Relaxed structures: amorphous Ge22Si12Te66

A learned potential made each cell by melting and quenching, and set its density. DFT then relaxed only the atoms.

A cell of the glass (Ge18Si10Te54), relaxed in r2SCAN-D3:
82
Lattice="14.2218 0 0 0 14.2218 0 0 0 14.2218" pbc="T T T"
Te 8.921 6.037 0.346
Te 0.466 6.353 0.362
Te 1.974 13.34 0.387
Ge 6.338 5.081 0.513
Te 10.984 13.136 0.734
Te 2.564 4.046 1.296
Si 10.313 4.007 1.289
Si 11.334 10.765 1.41
Te 6.298 12.384 1.441
Ge 5.464 7.922 1.999
Te 4.313 2.033 2.296
Te 8.771 2.376 2.455
Si 2.59 0.133 2.601
Te 9.21 10.049 2.605
Te 12.213 4.617 2.867
Te 2.828 7.698 2.945
Te 6.104 5.368 3.008
Te 13.274 10.745 2.996
Te 0.3 0.939 3.293
Te 12.852 8.042 3.349
Ge 3.254 5.062 3.683
Si 5.507 11.906 3.827
Si 10.56 8.658 4.242
Te 3.093 12.435 4.192
Te 8.981 6.687 4.512
Ge 5.631 1.276 4.828
Ge 9.519 2.656 5.001
Te 10.729 0.271 5.072
Te 0.818 4.894 5.139
Ge 10.775 4.877 5.075
Te 5.963 9.697 5.055
Te 7.182 13.259 5.125
Si 3.833 8.324 5.204
Ge 1.074 2.293 5.427
Te 7.211 3.059 6.155
Te 1.803 9.352 6.244
Te 10.715 9.96 6.389
Te 0.046 12.742 6.395
Te 3.333 1.609 6.534
Te 4.458 6.288 6.533
Si 12.388 0.109 6.96
Te 12.056 5.997 7.074
Te 13.335 2.425 7.208
Ge 1.942 5.83 7.578
Si 10.453 7.871 7.751
Te 8.079 7.055 8.098
Te 7.428 0.42 8.264
Te 3.828 12.419 8.263
Ge 2.778 10.061 8.53
Te 2.815 3.643 9.017
Ge 14.115 12.358 8.99
Te 11.561 13.092 9.109
Te 10.397 3.132 9.281
Te 4.679 8.459 9.375
Te 7.78 12.132 9.4
Te 0.462 9.939 9.807
Te 11.04 8.709 10.064
Si 5.42 12.15 10.23
Ge 8.523 1.691 10.329
Ge 0.197 2.084 10.354
Te 13.308 5.546 10.622
Ge 8.667 7.749 10.579
Te 1.136 13.784 10.768
Te 2.906 5.602 11.07
Si 5.231 10.041 11.225
Te 7.058 3.874 11.308
Ge 11.88 0.64 11.351
Ge 11.15 4.381 11.477
Ge 9.045 5.639 11.942
Te 5.061 13.948 11.97
Te 7.59 9.638 12.066
Te 9.343 0.231 12.273
Ge 0.821 4.898 12.434
Te 1.01 2.362 12.891
Te 12.997 13.031 12.94
Te 3.533 10.074 13.082
Te 14.172 8.816 13.388
Te 11.851 3.117 13.691
Te 5.063 6.967 13.667
Te 6.392 2.677 13.755
Te 11.482 9.022 13.78
Ge 4.302 12.405 13.968

A cell of the glass (Ge18Si10Te54), relaxed in r2SCAN-D3:
82
Lattice="14.2218 0 0 0 14.2218 0 0 0 14.2218" pbc="T T T"
Te 10.873 7.407 0.309
Te 5.486 0.496 0.395
Te 2.995 12.027 0.444
Ge 6.972 12.554 0.641
Te 10.598 10.155 0.689
Ge 0.487 11.381 0.73
Te 0.564 5.658 1.267
Si 13.2 7.642 1.263
Si 3.996 9.878 1.305
Te 1.524 1.509 1.387
Ge 7.866 3 1.37
Te 9.286 13.44 1.526
Si 2.837 6.839 1.706
Te 12.372 2.277 2.285
Te 6.189 10.675 2.29
Te 4.181 4.901 2.655
Te 6.305 1.479 2.801
Te 8.925 4.735 2.977
Te 2.675 8.86 3.195
Si 10.835 9.726 3.179
Te 14.175 11.844 3.224
Si 1.199 14.042 3.29
Te 12.992 8.472 3.626
Ge 10.693 3.174 4.04
Ge 14.168 3.385 3.976
Te 8.858 8.482 4.148
Te 3.534 13.786 4.143
Te 10.931 11.859 4.552
Ge 3.869 5.516 5.155
Te 14.212 0.786 5.297
Te 9.433 1.367 5.505
Te 12.277 4.57 5.462
Ge 8.801 10.716 5.472
Te 6.654 12.197 5.662
Te 1.413 6.106 5.886
Ge 2.618 1.032 6.16
Te 5.122 7.567 6.233
Te 4.784 3.413 6.413
Te 1.748 10.271 6.803
Ge 2.737 7.909 7.246
Te 8.421 5.214 7.4
Te 11.65 7.602 7.556
Ge 9.235 2.76 7.677
Te 8.961 9.972 8.003
Si 7.048 11.68 8.09
Te 3.559 13.716 8.318
Te 7.003 1.499 8.542
Ge 3.642 4.451 8.621
Te 1.17 2.94 8.651
Ge 3.135 11.121 8.83
Ge 11.112 11.524 8.783
Si 10.035 6.338 9.003
Te 5.465 9.934 8.981
Te 13.611 13.318 9.109
Te 11.348 2.557 9.175
Ge 13.621 8.271 9.255
Si 7.58 13.458 9.579
Ge 1.485 0.459 9.67
Te 2.886 7.366 9.825
Si 11.105 4.756 10.387
Te 9.855 13.218 10.496
Te 4.752 2.99 10.564
Te 6.567 6.42 10.806
Te 8.914 7.792 10.799
Te 11.979 9.946 10.852
Te 13.296 6.028 11.025
Te 2.114 9.952 10.963
Ge 0.695 3.863 11.134
Ge 14.054 11.688 11.248
Te 5.762 13.269 11.35
Ge 7.517 3.978 11.682
Te 2.434 0.182 12.058
Te 2.994 4.298 12.343
Te 13.142 2.394 12.414
Te 10.05 4.54 12.652
Te 6.784 11.13 12.685
Si 0.432 0.708 13.472
Te 12.992 13.044 13.745
Te 0.242 9.078 13.851
Te 4.157 7.853 14.002
Te 9.47 1.452 14.109
Te 6.507 4.631 14.091

A cell of the glass (Ge18Si9Te53), relaxed in r2SCAN-D3:
80
Lattice="14.1128 0 0 0 14.1128 0 0 0 14.1128" pbc="T T T"
Te 5.696 10.988 0.324
Ge 3.203 10.241 0.682
Si 9.818 7.629 0.842
Te 3.821 7.723 0.946
Ge 0.893 5.178 1.024
Si 7.574 7.116 1.243
Si 14.063 0.361 1.342
Te 12.752 12.301 1.506
Te 2.511 3.032 1.608
Si 5.987 8.838 1.67
Ge 11.188 5.962 1.947
Te 10.061 9.898 1.95
Te 2.266 13.991 2.297
Te 9.482 4.107 2.576
Te 12.907 2.19 2.686
Te 1.078 7.038 2.832
Te 2.117 11.142 2.939
Te 5.801 0.195 2.963
Te 9.888 13.581 3.269
Te 7.745 6.036 3.536
Te 12.673 6.587 4.017
Te 3.69 3.856 4.061
Te 6.188 9.367 4.126
Si 11.672 0.854 4.425
Ge 3.582 9.321 4.643
Ge 7.793 0.063 4.708
Si 5.09 1.802 4.745
Te 12.601 10.675 5.323
Te 7.455 2.487 5.635
Ge 2.127 12.827 5.752
Ge 12.609 13.254 5.938
Te 10.759 2.33 6.188
Te 0.242 2.965 6.33
Te 7.011 12.222 6.334
Te 3.818 0.63 6.649
Te 0.598 8.516 6.633
Te 9.04 9.2 6.603
Te 10.547 6.831 6.806
Ge 2.843 3.309 6.877
Te 2.595 6.5 6.882
Te 3.435 10.768 6.964
Ge 10.954 10.76 7.402
Te 10.507 13.356 7.482
Te 0.359 13.16 7.887
Ge 12.698 7.631 8.126
Ge 6.46 4.954 8.348
Te 6.038 7.891 8.254
Ge 0.235 1.635 8.534
Ge 6.674 12.959 8.831
Te 6.32 1.47 9.088
Si 3.744 7.025 9.085
Ge 4.872 11.283 9.386
Te 12.024 9.673 9.511
Te 2.212 2.901 9.756
Te 12.147 2.219 9.854
Te 8.602 4.773 9.918
Te 13.513 5.874 9.875
Te 4.654 5.077 10.396
Te 8.763 12.523 10.379
Te 2.685 8.825 10.482
Ge 4.127 1.197 10.57
Te 3.164 12.88 10.566
Te 7.034 8.746 10.663
Ge 8.522 1.104 10.982
Te 12.526 12.536 11.437
Ge 0.913 7.229 11.546
Ge 8.046 6.545 11.7
Si 12.587 0.904 11.925
Te 10.369 7.436 12.517
Te 6.787 0.132 12.82
Te 2.134 5.302 12.852
Te 4.782 1.976 12.969
Te 1.395 10.917 12.992
Te 0.653 1.289 13.186
Te 13.876 8.755 13.369
Te 10.562 1.097 13.455
Si 11.256 12.769 13.623
Te 6.713 5.478 13.664
Te 9.248 11.248 13.747
Te 12.649 5.067 14.088

A cell of the glass (Ge18Si10Te54), relaxed in r2SCAN-D3:
82
Lattice="14.2218 0 0 0 14.2218 0 0 0 14.2218" pbc="T T T"
Ge 7.21 4.01 0.166
Te 1.705 1.239 0.308
Te 13.459 6.436 0.279
Te 4.198 4.055 0.669
Te 2.911 7.964 0.82
Te 11.723 0.215 1.116
Te 3.903 13.875 1.09
Si 6.236 0.728 1.672
Ge 11.393 7.386 1.65
Si 4.401 6.252 1.889
Te 10.991 10.022 1.922
Ge 14.22 0.193 2.014
Te 13.987 4.354 2.01
Te 0.782 11.879 1.994
Ge 11.388 3.981 2.118
Te 7.229 12.699 2.311
Te 6.834 6.841 2.384
Te 10.68 1.684 3.166
Si 2.378 8.288 3.304
Ge 13.203 10.635 3.381
Te 6.268 2.459 3.532
Te 10.667 5.944 3.674
Te 3.54 10.443 3.938
Te 14.186 8.321 4.146
Te 2.745 2.118 4.204
Te 3.373 6.13 4.217
Te 0.072 1.463 4.35
Te 6.026 9.461 4.569
Te 8.159 13.245 4.871
Te 3.666 13.784 4.92
Te 9.436 9.332 5.143
Te 12.246 12.309 5.151
Ge 6.091 0.498 5.318
Te 0.482 5.174 6.692
Si 10.834 10.822 6.666
Te 8.727 7.41 6.991
Te 6.034 10.773 7.04
Te 11.988 2.007 7.289
Te 8.367 3.872 7.471
Te 1.54 11.964 7.515
Te 2.798 8.371 7.686
Te 5.541 0.89 7.808
Te 12.288 9.168 7.889
Si 14.006 3.291 8.136
Te 1.618 1.591 8.231
Te 9.549 12.367 8.158
Ge 6.825 8.633 8.319
Te 4.564 4.837 8.499
Ge 0.523 7.13 8.595
Si 10.348 3.094 8.833
Ge 13.848 11.018 8.908
Si 7.287 2.235 9.028
Ge 4.766 7.363 9.008
Ge 2.886 10.923 9.679
Te 5.574 12.186 9.898
Te 11.263 5.111 10.032
Te 12.661 13.142 10.006
Ge 0.614 0.476 10.338
Si 5.806 3.515 10.288
Si 13.566 4.08 10.292
Te 9.246 1.363 10.355
Ge 10.266 10.774 10.35
Te 8.053 9.047 10.681
Te 1.041 5.785 10.941
Te 0.293 9.785 11.14
Si 5.918 10.249 11.446
Te 3.993 2.337 11.533
Te 4.31 8.272 11.454
Te 2.279 13.086 11.596
Te 6.954 5.139 11.861
Te 13.556 2.165 11.951
Ge 4.055 4.979 12.34
Te 11.468 8.152 12.273
Ge 13.849 12.092 12.427
Te 9.61 12.066 12.659
Ge 5.065 13.622 12.671
Ge 11.686 10.62 13.475
Te 7.429 1.354 13.791
Te 5.525 11.1 13.761
Te 10.216 4.249 13.938
Ge 9.935 6.912 13.992
Te 7.58 8.01 14.209

A cell of the glass (Ge18Si10Te54), relaxed in r2SCAN-D3:
82
Lattice="14.2218 0 0 0 14.2218 0 0 0 14.2218" pbc="T T T"
Te 7.538 9.988 0.364
Ge 0.16 5.261 0.744
Te 1.2 7.766 0.678
Si 5.694 8.326 0.875
Ge 1.771 1.958 1.03
Te 4.438 0.912 1.055
Te 9.348 13.018 1.057
Te 9.137 6.188 1.306
Ge 11.781 13.836 1.495
Te 5.347 4.357 1.633
Te 11.438 9.616 1.628
Te 12.416 2.186 1.749
Si 6.676 6.443 1.966
Te 8.651 1.918 2.425
Si 13.451 8.408 2.433
Te 4.121 9.486 2.477
Ge 10.049 4.114 3.072
Te 1.94 3.428 3.322
Ge 10.388 7.765 3.325
Te 6.401 12.595 3.316
Te 12.766 6.211 3.361
Te 3.075 7.115 3.363
Ge 4.512 0.172 3.569
Ge 6.738 3.193 3.561
Te 12.19 13.171 3.982
Te 2.045 13.492 4.019
Si 12.897 1.352 4.131
Te 7.612 9.185 4.147
Te 0.015 10.033 4.167
Si 6.743 6.809 4.287
Si 0.978 1.571 4.654
Te 8.134 4.846 5.14
Te 5.225 1.95 5.288
Te 4.644 6.537 5.616
Te 7.983 12.758 5.565
Te 11.709 2.887 5.752
Ge 1.16 8.911 6.23
Te 3.34 10.287 6.443
Si 8.085 10.309 6.356
Te 1.295 6.305 6.45
Ge 2.645 12.849 6.73
Te 10.264 7.142 6.927
Te 1.528 2.2 7.053
Te 10.461 9.855 7.162
Te 0.048 12.519 7.245
Te 11.522 1.304 8.028
Te 6.384 9.514 8.06
Ge 14.054 0.642 8.316
Te 13.971 9.2 8.457
Te 7.583 1.797 8.708
Si 0.245 6.741 8.709
Te 6.425 5.959 8.764
Te 12.947 4.798 8.94
Ge 8.96 6.557 9.163
Te 8.522 12.529 9.306
Te 4.23 12.84 9.834
Si 6.582 3.768 9.999
Ge 5.681 0.757 10.167
Ge 7.712 10.196 10.208
Te 10.041 4.518 10.4
Te 4.253 2.919 10.491
Te 12.187 11.481 10.501
Te 1.872 6.539 10.759
Te 0.594 0.599 10.871
Te 9.299 8.302 11.025
Ge 0.216 4.39 11.383
Ge 9.169 13.464 11.634
Te 11.071 1.051 11.731
Te 12.594 8.52 11.849
Te 1.871 11.01 11.75
Si 12.891 13.471 11.829
Te 7.851 4.123 12.131
Ge 0.938 8.633 12.313
Ge 6.285 10.168 12.287
Ge 5.085 12.344 12.271
Te 6.864 0.239 12.61
Te 4.96 7.932 12.692
Te 12.609 5.798 12.898
Te 10.213 11.539 13.021
Te 2.353 4.124 13.715
Te 3.122 12.697 13.93
Te 13.615 12.773 14.174

A cell of the glass (Ge18Si10Te54), relaxed in r2SCAN-D3:
82
Lattice="14.2218 0 0 0 14.2218 0 0 0 14.2218" pbc="T T T"
Te 12.095 6.643 0.237
Ge 0.542 11.959 0.401
Te 9.69 2.721 0.912
Ge 9.734 7.217 1.187
Te 3.645 4.527 1.261
Te 9.326 9.771 1.266
Te 6.08 1.399 1.5
Te 2.473 0.043 1.635
Te 6.033 11.93 1.978
Te 1.553 7.346 2.127
Te 5.534 7.778 2.084
Te 12.854 4.794 2.157
Ge 7.573 3.53 2.412
Si 7.103 9.689 2.522
Ge 3.375 9.345 2.579
Ge 3.748 2.291 2.702
Ge 13.484 8.753 2.664
Te 10.969 13.338 2.715
Te 0.39 11.137 3.345
Te 9.428 6.262 3.594
Te 0.971 2.966 3.891
Te 8.613 13.691 4.128
Si 11.833 5.846 4.236
Ge 12.294 11.838 4.388
Ge 1.196 5.698 4.528
Te 8.402 2.18 4.588
Te 7.661 9.833 4.958
Te 3.957 5.903 5.151
Te 11 9.705 5.208
Te 4.312 12.532 5.191
Te 13.134 7.845 5.348
Te 4.55 2.654 5.38
Te 11.931 3.887 5.833
Te 3.426 8.819 5.811
Si 2.092 2.569 6.147
Te 7.269 5.635 6.371
Te 12.734 13.483 6.351
Ge 5.585 10.521 6.506
Te 9.478 6.961 7.384
Te 1.012 4.472 7.484
Ge 3.955 13.402 7.597
Ge 3.399 5.441 7.797
Te 1.889 0.768 7.897
Si 10.645 4.768 7.878
Te 13.73 11.712 8.189
Ge 3.5 7.833 8.322
Te 9.087 2.844 8.373
Te 9.611 12.383 8.472
Te 6.21 0.12 8.629
Te 4.843 3.527 8.722
Ge 7.057 5.131 9.013
Te 3.699 11.369 9.291
Te 5.876 7.987 9.396
Te 11.536 8.925 9.615
Si 11.638 11.443 9.64
Te 12.55 1.074 9.749
Te 12.109 5.263 9.911
Te 1.383 8.178 9.858
Ge 5.955 12.352 10.304
Ge 9.981 1.476 10.562
Ge 8.375 11.459 10.6
Te 2.026 5.737 10.995
Te 9.193 8.992 11.11
Ge 4.332 8.839 11.476
Si 13.141 14.059 11.848
Te 11.007 3.675 11.923
Te 1.341 13.202 11.851
Te 6.839 3.183 11.959
Si 11.759 12.16 11.956
Te 3.065 2.348 12.196
Te 9.395 12.841 12.638
Te 5.179 13.41 12.575
Te 4.045 6.447 12.743
Te 6.462 9.56 12.939
Si 8.809 4.087 13.265
Te 12.843 10.382 13.405
Si 1.603 0.825 13.623
Te 7.9 6.335 13.764
Ge 5.02 2.977 13.862
Te 13.34 1.252 13.959
Si 5.026 11.32 13.973
Te 2.723 10.155 14.172
